Relaxed crystal structures

Ti8Mo2Ir (C2/m), relaxed in r2SCAN:
{"group": "C2/m", "cell": {"a": 14.918, "b": 4.562, "c": 5.221, "beta": 91.77}, "sites": [["Ti", "4i", 0.0863, 0, 0.4347], ["Ti", "4i", 0.1791, 0, 0.9307], ["Ti", "4i", 0.358, 0, 0.7681], ["Ti", "4i", 0.4537, 0, 0.2635], ["Mo", "4i", 0.2703, 0, 0.3519], ["Ir", "2a", 0, 0, 0]]}

Ti8W2Ir (C2/m), relaxed in r2SCAN:
{"group": "C2/m", "cell": {"a": 14.959, "b": 4.526, "c": 5.261, "beta": 90.49}, "sites": [["Ti", "4i", 0.0861, 0, 0.4278], ["Ti", "4i", 0.1789, 0, 0.9186], ["Ti", "4i", 0.3581, 0, 0.7813], ["Ti", "4i", 0.4533, 0, 0.2676], ["W", "4i", 0.2695, 0, 0.359], ["Ir", "2a", 0, 0, 0]]}

Ti8W2Ir (C2/m), no spin, relaxed in r2SCAN:
{"group": "C2/m", "cell": {"a": 14.968, "b": 4.528, "c": 5.252, "beta": 90.51}, "sites": [["Ti", "4i", 0.0861, 0, 0.4282], ["Ti", "4i", 0.179, 0, 0.9199], ["Ti", "4i", 0.3583, 0, 0.7799], ["Ti", "4i", 0.4533, 0, 0.2674], ["W", "4i", 0.2697, 0, 0.3586], ["Ir", "2a", 0, 0, 0]]}

Ti8Nb2Os (C2/m), relaxed in r2SCAN:
{"group": "C2/m", "cell": {"a": 15.388, "b": 4.503, "c": 5.36, "beta": 91.07}, "sites": [["Ti", "4i", 0.081, 0, 0.5865], ["Ti", "4i", 0.1661, 0, 0.1004], ["Ti", "4i", 0.3532, 0, 0.1944], ["Ti", "4i", 0.4572, 0, 0.7313], ["Nb", "4i", 0.2676, 0, 0.6478], ["Os", "2a", 0, 0, 0]]}

Ti8W2Ir (C2/m), relaxed in PBEsol:
{"group": "C2/m", "cell": {"a": 14.823, "b": 4.492, "c": 5.192, "beta": 90.3}, "sites": [["Ti", "4i", 0.0871, 0, 0.4319], ["Ti", "4i", 0.179, 0, 0.9194], ["Ti", "4i", 0.3597, 0, 0.7855], ["Ti", "4i", 0.4533, 0, 0.2664], ["W", "4i", 0.2702, 0, 0.3606], ["Ir", "2a", 0, 0, 0]]}

Ti8Mo2Rh (C2/m), relaxed in r2SCAN:
{"group": "C2/m", "cell": {"a": 14.913, "b": 4.569, "c": 5.222, "beta": 91.89}, "sites": [["Ti", "4i", 0.0862, 0, 0.4312], ["Ti", "4i", 0.1793, 0, 0.9289], ["Ti", "4i", 0.3576, 0, 0.7689], ["Ti", "4i", 0.4533, 0, 0.2663], ["Mo", "4i", 0.2703, 0, 0.3511], ["Rh", "2a", 0, 0, 0]]}

Ti8Mo2Os (C2/m), relaxed in r2SCAN:
{"group": "C2/m", "cell": {"a": 14.939, "b": 4.569, "c": 5.215, "beta": 92.22}, "sites": [["Ti", "4i", 0.0852, 0, 0.4347], ["Ti", "4i", 0.177, 0, 0.9323], ["Ti", "4i", 0.3567, 0, 0.7675], ["Ti", "4i", 0.4546, 0, 0.2579], ["Mo", "4i", 0.2701, 0, 0.3511], ["Os", "2a", 0, 0, 0]]}

Ti8W2Os (C2/m), relaxed in r2SCAN:
{"group": "C2/m", "cell": {"a": 14.975, "b": 4.524, "c": 5.267, "beta": 90.7}, "sites": [["Ti", "4i", 0.0851, 0, 0.4251], ["Ti", "4i", 0.1765, 0, 0.9173], ["Ti", "4i", 0.3564, 0, 0.7839], ["Ti", "4i", 0.4538, 0, 0.2631], ["W", "4i", 0.2692, 0, 0.3589], ["Os", "2a", 0, 0, 0]]}

Ti8W2Os (C2/m), no spin, relaxed in r2SCAN:
{"group": "C2/m", "cell": {"a": 14.976, "b": 4.521, "c": 5.265, "beta": 90.51}, "sites": [["Ti", "4i", 0.0851, 0, 0.425], ["Ti", "4i", 0.1765, 0, 0.9182], ["Ti", "4i", 0.3565, 0, 0.7826], ["Ti", "4i", 0.4538, 0, 0.2635], ["W", "4i", 0.2691, 0, 0.3583], ["Os", "2a", 0, 0, 0]]}
